Relaxed point defects in Cd5TeSe4 (P3m1)

Each is one defect in a periodic cell, named by the atoms that it adds and removes. Nearby atoms may have rearranged, and its site needn't be the most stable one. Unless it was free, the lattice is the bulk crystal's, which may come from another functional.

Fe in place of one Cd atom (Cd39FeSe32Te8, atomic moments summing to 3.6 μB), loosely relaxed in r2SCAN+rVV10:
80
Lattice="8.7477 0 0 4.3739 7.5757 0 0 0 35.7115" pbc="T T T"
Se 4.405 2.546 0.825
Se 8.779 2.551 0.825
Se 6.596 6.34 0.826
Se 10.962 6.341 0.825
Cd 4.327 2.479 3.474
Cd 8.701 2.481 3.474
Cd 6.515 6.269 3.475
Cd 10.886 6.27 3.474
Se 6.533 3.76 4.323
Se 10.908 3.761 4.322
Se 8.72 7.548 4.325
Se 13.094 7.548 4.322
Cd 0.055 0.046 6.969
Cd 4.429 0.046 6.971
Cd 2.242 3.833 6.969
Cd 6.616 3.833 6.969
Se 4.409 2.555 7.819
Se 8.784 2.554 7.819
Se 6.597 6.342 7.818
Se 10.971 6.342 7.819
Cd 4.324 2.484 10.467
Cd 8.7 2.486 10.468
Cd 6.514 6.275 10.466
Cd 10.884 6.274 10.466
Se 6.531 3.765 11.311
Se 10.907 3.765 11.316
Se 8.719 7.553 11.324
Se 13.092 7.551 11.31
Cd 0.051 0.04 13.958
Cd 4.427 0.048 13.974
Cd 2.243 3.837 13.965
Cd 6.605 3.837 13.959
Se 4.407 2.558 14.821
Se 8.778 2.554 14.788
Se 6.591 6.342 14.812
Se 10.97 6.343 14.821
Cd 8.699 2.482 17.426
Cd 4.329 2.486 17.471
Cd 6.502 6.266 17.46
Cd 10.894 6.271 17.47
Se 6.545 3.756 18.31
Se 10.895 3.756 18.296
Se 8.713 7.544 18.283
Se 13.095 7.565 18.314
Cd 4.409 0.031 20.927
Cd 2.202 3.811 20.941
Cd 0.065 0.069 20.96
Cd 6.64 3.828 20.955
Se 4.402 2.549 21.721
Se 10.965 6.337 21.725
Se 6.588 6.334 21.793
Se 8.776 2.551 21.92
Cd 4.342 2.413 24.346
Fe 8.8 2.557 24.366
Cd 6.402 6.194 24.434
Cd 10.873 6.299 24.354
Te 8.657 0.151 25.405
Te 6.632 3.602 25.415
Te 10.898 3.739 25.393
Te 8.653 7.484 25.49
Cd 0.049 0.054 28.212
Cd 2.216 3.816 28.222
Cd 6.621 3.813 28.222
Cd 4.427 0.04 28.286
Se 8.779 2.547 29.121
Se 4.398 2.563 29.08
Se 6.575 6.325 29.069
Se 10.98 6.324 29.077
Cd 4.319 2.487 31.714
Cd 6.508 6.261 31.703
Cd 10.894 6.256 31.711
Cd 8.689 2.469 31.751
Te 8.716 7.541 32.842
Te 6.519 3.761 32.872
Te 10.897 3.754 32.872
Te 13.092 7.529 32.874
Cd 0.051 0.04 35.688
Cd 4.424 0.042 35.662
Cd 2.24 3.831 35.685
Cd 6.609 3.831 35.686

Fe in place of one Cd atom (Cd39FeSe32Te8, charge +2, atomic moments summing to 3.7 μB), loosely relaxed in r2SCAN+rVV10:
80
Lattice="8.7477 0 0 4.3739 7.5757 0 0 0 35.7115" pbc="T T T"
Cd 4.416 0.04 0.026
Cd 0.044 0.04 0.064
Cd 2.233 3.83 0.055
Cd 6.602 3.832 0.06
Se 4.402 2.546 0.837
Se 8.775 2.554 0.841
Se 6.594 6.343 0.844
Se 10.957 6.343 0.838
Cd 4.322 2.481 3.516
Cd 8.697 2.483 3.519
Cd 6.512 6.271 3.522
Cd 10.882 6.271 3.517
Se 6.528 3.761 4.324
Se 10.904 3.762 4.324
Se 13.089 7.549 4.323
Se 8.717 7.55 4.327
Cd 0.054 0.047 6.984
Cd 4.43 0.048 6.986
Cd 2.243 3.835 6.984
Cd 6.615 3.835 6.984
Se 4.407 2.554 7.815
Se 8.782 2.555 7.812
Se 6.595 6.343 7.812
Se 10.968 6.342 7.814
Cd 4.322 2.479 10.464
Cd 8.698 2.484 10.462
Cd 6.513 6.273 10.461
Cd 10.88 6.272 10.464
Se 6.531 3.765 11.295
Se 10.906 3.764 11.302
Se 8.718 7.551 11.315
Se 13.092 7.551 11.294
Cd 0.057 0.047 13.932
Cd 2.248 3.842 13.941
Cd 6.614 3.843 13.934
Cd 4.432 0.052 13.958
Se 4.413 2.565 14.797
Se 8.783 2.559 14.768
Se 6.593 6.346 14.794
Se 10.978 6.347 14.797
Cd 4.321 2.483 17.422
Cd 8.687 2.477 17.383
Cd 6.49 6.26 17.419
Cd 10.887 6.267 17.422
Se 8.706 7.541 18.244
Se 6.541 3.751 18.3
Se 10.886 3.751 18.277
Se 13.087 7.566 18.305
Cd 4.424 0.037 20.846
Cd 0.077 0.055 20.913
Cd 2.253 3.838 20.878
Cd 6.635 3.847 20.906
Se 4.418 2.547 21.708
Se 10.972 6.348 21.716
Se 6.61 6.348 21.779
Se 8.795 2.561 21.967
Cd 4.326 2.352 24.281
Cd 10.812 6.296 24.296
Fe 8.783 2.537 24.355
Cd 6.438 6.217 24.374
Te 8.653 0.147 25.391
Te 6.631 3.603 25.395
Te 10.887 3.719 25.411
Te 8.66 7.487 25.541
Cd 0.06 0.074 28.238
Cd 6.647 3.815 28.241
Cd 4.444 0.048 28.337
Cd 2.23 3.818 28.265
Se 4.421 2.577 29.087
Se 8.793 2.554 29.138
Se 6.58 6.327 29.063
Se 11.003 6.33 29.084
Cd 4.301 2.475 31.715
Cd 6.481 6.242 31.689
Cd 10.876 6.24 31.712
Cd 8.664 2.45 31.764
Te 6.517 3.763 32.907
Te 10.898 3.751 32.903
Te 4.347 7.523 32.91
Te 8.712 7.539 32.865

Fe in place of one Cd atom (Cd39FeSe32Te8, charge -2, atomic moments summing to 2.2 μB), loosely relaxed in r2SCAN+rVV10:
80
Lattice="8.7477 0 0 4.3739 7.5757 0 0 0 35.7115" pbc="T T T"
Se 4.407 2.548 0.82
Se 8.779 2.552 0.82
Se 6.596 6.341 0.817
Se 10.964 6.343 0.82
Cd 4.328 2.48 3.475
Cd 8.701 2.481 3.474
Cd 6.515 6.269 3.471
Cd 10.888 6.27 3.475
Se 6.534 3.761 4.319
Se 10.908 3.76 4.319
Se 8.72 7.548 4.32
Se 13.096 7.548 4.319
Cd 0.057 0.047 6.973
Cd 4.431 0.047 6.974
Cd 2.243 3.834 6.973
Cd 6.618 3.834 6.973
Se 4.411 2.556 7.821
Se 8.786 2.556 7.823
Se 6.599 6.344 7.819
Se 10.972 6.344 7.821
Cd 4.32 2.481 10.473
Cd 8.697 2.484 10.476
Cd 6.512 6.272 10.471
Cd 10.881 6.27 10.472
Se 6.526 3.763 11.32
Se 10.903 3.762 11.327
Se 8.716 7.55 11.331
Se 13.089 7.548 11.319
Cd 0.054 0.042 13.969
Cd 4.428 0.049 13.983
Cd 2.247 3.841 13.979
Cd 6.606 3.842 13.969
Se 4.41 2.559 14.833
Se 8.78 2.558 14.799
Se 6.594 6.346 14.829
Se 10.972 6.348 14.832
Cd 8.7 2.487 17.444
Cd 4.329 2.487 17.489
Cd 6.501 6.269 17.484
Cd 10.894 6.275 17.489
Se 6.543 3.759 18.323
Se 10.897 3.759 18.306
Se 8.713 7.546 18.305
Se 13.093 7.568 18.326
Cd 4.414 0.033 20.969
Cd 8.805 0.109 20.991
Cd 6.661 3.808 20.987
Cd 10.903 3.787 20.975
Se 4.396 2.559 21.732
Se 10.973 6.33 21.734
Se 6.581 6.334 21.785
Se 8.767 2.552 21.962
Cd 4.357 2.465 24.386
Fe 8.802 2.553 24.406
Cd 6.393 6.194 24.444
Cd 10.928 6.276 24.389
Te 8.691 0.165 25.367
Te 6.671 3.629 25.371
Te 10.871 3.721 25.384
Te 8.672 7.489 25.463
Cd 0.044 0.038 28.134
Cd 6.611 3.815 28.139
Cd 4.42 0.034 28.246
Cd 2.22 3.813 28.156
Se 8.772 2.538 29.094
Se 4.395 2.557 29.079
Se 6.568 6.317 29.07
Se 10.973 6.318 29.077
Cd 4.311 2.474 31.693
Cd 8.689 2.468 31.702
Cd 6.494 6.251 31.686
Cd 10.883 6.251 31.691
Te 8.705 7.532 32.841
Te 6.517 3.747 32.86
Te 10.893 3.748 32.867
Te 13.082 7.534 32.862
Cd 0.052 0.042 35.674
Cd 4.426 0.045 35.655
Cd 2.241 3.833 35.68
Cd 6.611 3.832 35.672

Fe in place of one Cd atom (Cd39FeSe32Te8, charge -1, atomic moments summing to 2.9 μB), loosely relaxed in r2SCAN+rVV10:
80
Lattice="8.7477 0 0 4.3739 7.5757 0 0 0 35.7115" pbc="T T T"
Se 4.41 2.552 0.821
Se 8.784 2.557 0.826
Se 6.6 6.345 0.825
Se 10.968 6.345 0.823
Cd 4.328 2.48 3.468
Cd 8.702 2.482 3.472
Cd 6.516 6.269 3.471
Cd 10.888 6.27 3.47
Se 6.534 3.761 4.321
Se 10.91 3.761 4.32
Se 8.722 7.55 4.322
Se 13.096 7.549 4.321
Cd 0.055 0.046 6.971
Cd 4.43 0.046 6.971
Cd 2.242 3.834 6.97
Cd 6.616 3.833 6.971
Se 4.409 2.555 7.818
Se 8.784 2.555 7.819
Se 6.597 6.343 7.817
Se 10.97 6.342 7.818
Cd 4.321 2.482 10.472
Cd 8.697 2.484 10.474
Cd 6.512 6.273 10.471
Cd 10.881 6.271 10.472
Se 6.528 3.763 11.314
Se 10.904 3.763 11.321
Se 13.09 7.549 11.314
Se 8.716 7.551 11.325
Cd 0.051 0.04 13.972
Cd 4.428 0.046 13.985
Cd 2.244 3.836 13.98
Cd 6.606 3.836 13.972
Se 4.408 2.556 14.826
Se 8.778 2.554 14.795
Se 6.593 6.342 14.819
Se 10.97 6.343 14.826
Cd 8.698 2.481 17.448
Cd 4.325 2.484 17.49
Cd 6.502 6.265 17.48
Cd 10.89 6.267 17.489
Se 6.54 3.755 18.313
Se 10.893 3.753 18.304
Se 8.711 7.542 18.297
Se 13.091 7.56 18.316
Cd 4.408 0.027 20.962
Cd 0.059 0.082 20.979
Cd 6.65 3.811 20.975
Cd 10.91 3.784 20.97
Se 4.394 2.552 21.726
Se 10.967 6.323 21.727
Se 6.579 6.325 21.79
Se 8.758 2.538 21.938
Cd 4.347 2.443 24.369
Fe 8.825 2.572 24.384
Cd 6.372 6.181 24.443
Cd 10.896 6.283 24.372
Te 8.663 0.166 25.376
Te 6.653 3.606 25.39
Te 10.885 3.73 25.401
Te 8.653 7.484 25.465
Cd 4.429 0.043 28.249
Cd 0.048 0.055 28.158
Cd 2.241 3.828 28.185
Cd 6.626 3.821 28.17
Se 4.412 2.561 29.089
Se 8.789 2.552 29.103
Se 6.574 6.329 29.072
Se 10.981 6.334 29.086
Cd 4.319 2.474 31.704
Cd 8.69 2.473 31.712
Cd 6.492 6.256 31.688
Cd 10.886 6.262 31.7
Te 8.704 7.533 32.849
Te 6.52 3.753 32.868
Te 10.898 3.754 32.866
Te 13.084 7.54 32.872
Cd 0.058 0.048 35.675
Cd 4.43 0.047 35.655
Cd 2.245 3.837 35.67
Cd 6.616 3.838 35.672

Fe in place of one Cd atom (Cd39FeSe32Te8, charge +1, atomic moments summing to 4.3 μB), relaxed in r2SCAN+rVV10:
80
Lattice="8.7477 0 0 4.3739 7.5757 0 0 0 35.7115" pbc="T T T"
Cd 0.046 0.035 0.02
Cd 2.235 3.827 0.013
Cd 6.603 3.827 0.015
Se 4.402 2.54 0.826
Se 8.776 2.548 0.829
Se 6.594 6.337 0.83
Se 10.957 6.339 0.827
Cd 4.328 2.48 3.496
Cd 8.703 2.483 3.498
Cd 6.517 6.271 3.5
Cd 10.887 6.271 3.497
Se 6.533 3.761 4.323
Se 10.909 3.761 4.323
Se 8.721 7.549 4.327
Se 13.094 7.548 4.323
Cd 0.054 0.045 6.976
Cd 4.429 0.045 6.979
Cd 2.241 3.833 6.976
Cd 6.615 3.832 6.976
Se 4.409 2.555 7.816
Se 8.784 2.555 7.814
Se 6.597 6.342 7.814
Se 10.971 6.342 7.815
Cd 4.324 2.483 10.456
Cd 8.7 2.487 10.455
Cd 6.515 6.275 10.454
Cd 10.883 6.275 10.455
Se 6.53 3.766 11.301
Se 10.906 3.766 11.306
Se 8.719 7.553 11.317
Se 13.093 7.552 11.3
Cd 0.054 0.047 13.926
Cd 4.43 0.052 13.948
Cd 2.244 3.842 13.933
Cd 6.609 3.843 13.928
Se 4.409 2.564 14.807
Se 8.779 2.559 14.777
Se 6.591 6.346 14.803
Se 10.975 6.347 14.807
Cd 4.32 2.484 17.425
Cd 8.688 2.48 17.385
Cd 6.492 6.264 17.421
Cd 10.886 6.271 17.426
Se 6.54 3.754 18.304
Se 10.886 3.754 18.287
Se 8.706 7.544 18.262
Se 13.087 7.569 18.311
Cd 4.418 0.041 20.866
Cd 0.071 0.062 20.919
Cd 2.235 3.838 20.889
Cd 6.626 3.847 20.91
Se 4.407 2.553 21.716
Se 10.968 6.349 21.723
Se 6.6 6.347 21.783
Se 8.783 2.563 21.956
Cd 4.324 2.361 24.301
Cd 10.821 6.292 24.315
Fe 8.774 2.533 24.354
Cd 6.439 6.214 24.39
Te 8.651 0.155 25.398
Te 6.634 3.594 25.404
Te 10.867 3.709 25.41
Te 8.667 7.49 25.541
Cd 0.056 0.065 28.275
Cd 2.225 3.814 28.292
Cd 6.64 3.809 28.281
Cd 4.438 0.042 28.366
Se 8.791 2.549 29.139
Se 4.416 2.571 29.087
Se 6.579 6.323 29.069
Se 10.998 6.326 29.084
Cd 4.322 2.487 31.75
Cd 6.503 6.256 31.731
Cd 10.896 6.253 31.746
Cd 8.689 2.463 31.799
Te 8.714 7.538 32.836
Te 6.519 3.76 32.877
Te 10.899 3.751 32.875
Te 4.345 7.522 32.882
Cd 4.417 0.036 35.693

Fe in place of one Cd atom (Cd39FeSe32Te8, charge +1, atomic moments summing to 4.4 μB), relaxed in HSE06:
80
Lattice="8.7477 0 0 4.3739 7.5757 0 0 0 35.7115" pbc="T T T"
Cd 0.042 0.03 0.02
Cd 2.232 3.822 0.013
Cd 6.6 3.822 0.017
Se 4.399 2.536 0.818
Se 8.774 2.545 0.822
Se 6.591 6.334 0.823
Se 10.954 6.335 0.819
Cd 4.334 2.487 3.489
Cd 8.708 2.489 3.491
Cd 6.523 6.278 3.493
Cd 10.893 6.278 3.489
Se 6.537 3.766 4.312
Se 10.913 3.767 4.312
Se 8.726 7.555 4.316
Se 13.099 7.554 4.312
Cd 0.049 0.041 6.969
Cd 4.424 0.041 6.97
Cd 2.237 3.829 6.968
Cd 6.61 3.828 6.969
Se 4.405 2.551 7.811
Se 8.78 2.551 7.809
Se 6.593 6.339 7.809
Se 10.966 6.339 7.811
Cd 6.52 6.28 10.45
Cd 4.329 2.488 10.452
Cd 8.705 2.491 10.451
Cd 10.889 6.279 10.451
Se 6.535 3.77 11.298
Se 10.91 3.77 11.303
Se 8.723 7.557 11.312
Se 13.097 7.556 11.297
Cd 0.05 0.041 13.923
Cd 4.425 0.047 13.943
Cd 2.241 3.838 13.93
Cd 6.605 3.838 13.925
Se 4.405 2.56 14.804
Se 8.776 2.555 14.776
Se 6.588 6.342 14.8
Se 10.97 6.343 14.804
Cd 4.325 2.488 17.421
Cd 8.692 2.484 17.383
Cd 6.495 6.268 17.417
Cd 10.89 6.275 17.422
Se 6.543 3.758 18.308
Se 10.89 3.758 18.288
Se 8.709 7.547 18.259
Se 13.091 7.572 18.314
Cd 0.067 0.044 20.921
Cd 4.413 0.034 20.859
Cd 2.243 3.839 20.887
Cd 6.613 3.847 20.912
Se 4.404 2.542 21.72
Se 10.96 6.346 21.728
Se 6.6 6.343 21.788
Se 8.783 2.559 21.941
Cd 4.325 2.354 24.3
Fe 8.773 2.532 24.35
Cd 10.814 6.298 24.314
Cd 6.446 6.221 24.394
Te 8.654 0.155 25.412
Te 6.639 3.602 25.417
Te 10.865 3.713 25.419
Te 8.666 7.487 25.542
Cd 0.052 0.058 28.303
Cd 2.22 3.81 28.324
Cd 6.633 3.807 28.309
Cd 4.433 0.037 28.379
Se 8.786 2.545 29.132
Se 4.412 2.564 29.089
Se 6.58 6.322 29.071
Se 10.991 6.324 29.086
Cd 4.329 2.494 31.772
Cd 8.694 2.471 31.816
Cd 6.511 6.266 31.751
Cd 10.903 6.263 31.768
Te 8.716 7.541 32.836
Te 6.523 3.766 32.879
Te 10.901 3.755 32.874
Te 4.347 7.527 32.883
Cd 4.414 0.031 35.692

Fe in place of one Cd atom (Cd39FeSe32Te8, atomic moments summing to 3.7 μB), relaxed in HSE06:
80
Lattice="8.7477 0 0 4.3739 7.5757 0 0 0 35.7115" pbc="T T T"
Se 4.403 2.542 0.82
Se 8.777 2.547 0.821
Se 6.594 6.337 0.822
Se 10.96 6.338 0.82
Cd 4.332 2.486 3.469
Cd 8.706 2.487 3.47
Cd 6.521 6.276 3.471
Cd 10.892 6.276 3.47
Se 6.537 3.766 4.317
Se 10.913 3.766 4.316
Se 8.725 7.554 4.319
Se 13.099 7.553 4.317
Cd 0.05 0.041 6.969
Cd 4.424 0.041 6.97
Cd 2.237 3.828 6.968
Cd 6.611 3.829 6.969
Se 4.405 2.551 7.817
Se 8.78 2.551 7.817
Se 6.593 6.339 7.816
Se 10.966 6.338 7.816
Cd 4.33 2.489 10.468
Cd 8.706 2.491 10.469
Cd 6.52 6.28 10.467
Cd 10.889 6.279 10.467
Se 6.535 3.769 11.306
Se 10.911 3.77 11.311
Se 8.724 7.557 11.318
Se 13.097 7.556 11.305
Cd 0.046 0.035 13.957
Cd 4.422 0.042 13.973
Cd 2.238 3.832 13.964
Cd 6.601 3.831 13.957
Se 8.774 2.549 14.785
Se 4.403 2.553 14.814
Se 6.587 6.337 14.806
Se 10.966 6.338 14.814
Cd 8.703 2.487 17.428
Cd 4.334 2.489 17.47
Cd 6.506 6.27 17.459
Cd 10.897 6.277 17.47
Se 6.546 3.761 18.304
Se 10.901 3.76 18.29
Se 8.715 7.547 18.277
Se 13.098 7.567 18.309
Cd 4.404 0.025 20.923
Cd 2.216 3.816 20.936
Cd 0.06 0.052 20.958
Cd 6.625 3.829 20.952
Se 4.403 2.539 21.725
Se 10.96 6.338 21.729
Se 6.585 6.33 21.794
Se 8.778 2.551 21.864
Fe 8.799 2.556 24.345
Cd 4.344 2.411 24.353
Cd 6.402 6.197 24.441
Cd 10.874 6.303 24.358
Te 8.658 0.142 25.432
Te 6.626 3.611 25.436
Te 10.9 3.744 25.415
Te 8.659 7.485 25.486
Cd 0.042 0.047 28.237
Cd 2.218 3.815 28.239
Cd 6.614 3.81 28.243
Cd 4.424 0.036 28.286
Se 8.778 2.545 29.124
Se 4.396 2.554 29.096
Se 6.576 6.324 29.084
Se 10.971 6.323 29.093
Cd 4.323 2.489 31.728
Cd 6.513 6.268 31.716
Cd 10.896 6.263 31.724
Cd 8.693 2.476 31.757
Te 8.719 7.545 32.845
Te 6.52 3.763 32.869
Te 10.9 3.758 32.869
Te 13.092 7.534 32.872
Cd 0.048 0.036 35.684
Cd 4.421 0.037 35.659
Cd 2.237 3.827 35.681
Cd 6.606 3.827 35.682

Fe in place of one Cd atom (Cd39FeSe32Te8, charge -1, atomic moments summing to 2.8 μB), relaxed in HSE06:
80
Lattice="8.7477 0 0 4.3739 7.5757 0 0 0 35.7115" pbc="T T T"
Se 4.407 2.548 0.829
Se 8.781 2.552 0.833
Se 6.595 6.339 0.833
Se 10.966 6.34 0.83
Cd 4.334 2.488 3.46
Cd 8.708 2.489 3.464
Cd 6.522 6.277 3.464
Cd 10.894 6.277 3.461
Se 6.54 3.768 4.33
Se 10.915 3.768 4.328
Se 8.728 7.556 4.33
Se 13.101 7.556 4.33
Cd 0.048 0.04 6.973
Cd 4.422 0.04 6.972
Cd 2.235 3.827 6.972
Cd 6.609 3.827 6.973
Se 4.403 2.549 7.82
Se 8.778 2.549 7.82
Se 6.591 6.337 7.819
Se 10.964 6.337 7.82
Cd 4.331 2.49 10.478
Cd 8.707 2.492 10.479
Cd 6.521 6.28 10.477
Cd 10.892 6.279 10.477
Se 6.536 3.77 11.306
Se 10.912 3.77 11.312
Se 8.725 7.557 11.314
Se 13.098 7.556 11.306
Cd 0.042 0.031 13.979
Cd 4.417 0.036 13.99
Cd 2.233 3.825 13.987
Cd 6.599 3.825 13.98
Se 4.4 2.546 14.806
Se 8.771 2.545 14.786
Se 6.584 6.333 14.801
Se 10.961 6.335 14.806
Cd 4.334 2.488 17.499
Cd 8.706 2.489 17.468
Cd 6.51 6.272 17.491
Cd 10.896 6.278 17.499
Se 6.54 3.761 18.289
Se 10.906 3.763 18.277
Se 8.716 7.548 18.289
Se 13.095 7.56 18.291
Cd 4.397 0.016 20.991
Cd 0.045 0.072 20.994
Cd 6.637 3.799 20.992
Cd 10.922 3.787 20.982
Se 4.391 2.541 21.738
Se 10.96 6.32 21.739
Se 6.565 6.316 21.784
Se 8.769 2.541 21.862
Cd 4.349 2.478 24.417
Fe 8.814 2.567 24.355
Cd 10.921 6.268 24.419
Cd 6.369 6.188 24.477
Te 8.667 0.181 25.374
Te 6.67 3.614 25.383
Te 10.859 3.715 25.409
Te 8.666 7.497 25.449
Cd 0.043 0.046 28.148
Cd 4.423 0.036 28.223
Cd 2.245 3.828 28.175
Cd 6.616 3.815 28.155
Se 4.409 2.548 29.108
Se 8.783 2.548 29.11
Se 6.572 6.323 29.086
Se 10.972 6.334 29.105
Cd 4.324 2.48 31.707
Cd 8.695 2.481 31.7
Cd 6.496 6.262 31.687
Cd 10.89 6.269 31.703
Te 6.526 3.759 32.87
Te 10.901 3.759 32.869
Te 8.707 7.538 32.857
Te 13.088 7.549 32.872
Cd 4.426 0.041 35.644
Cd 0.054 0.043 35.657
Cd 2.241 3.832 35.654
Cd 6.614 3.832 35.655
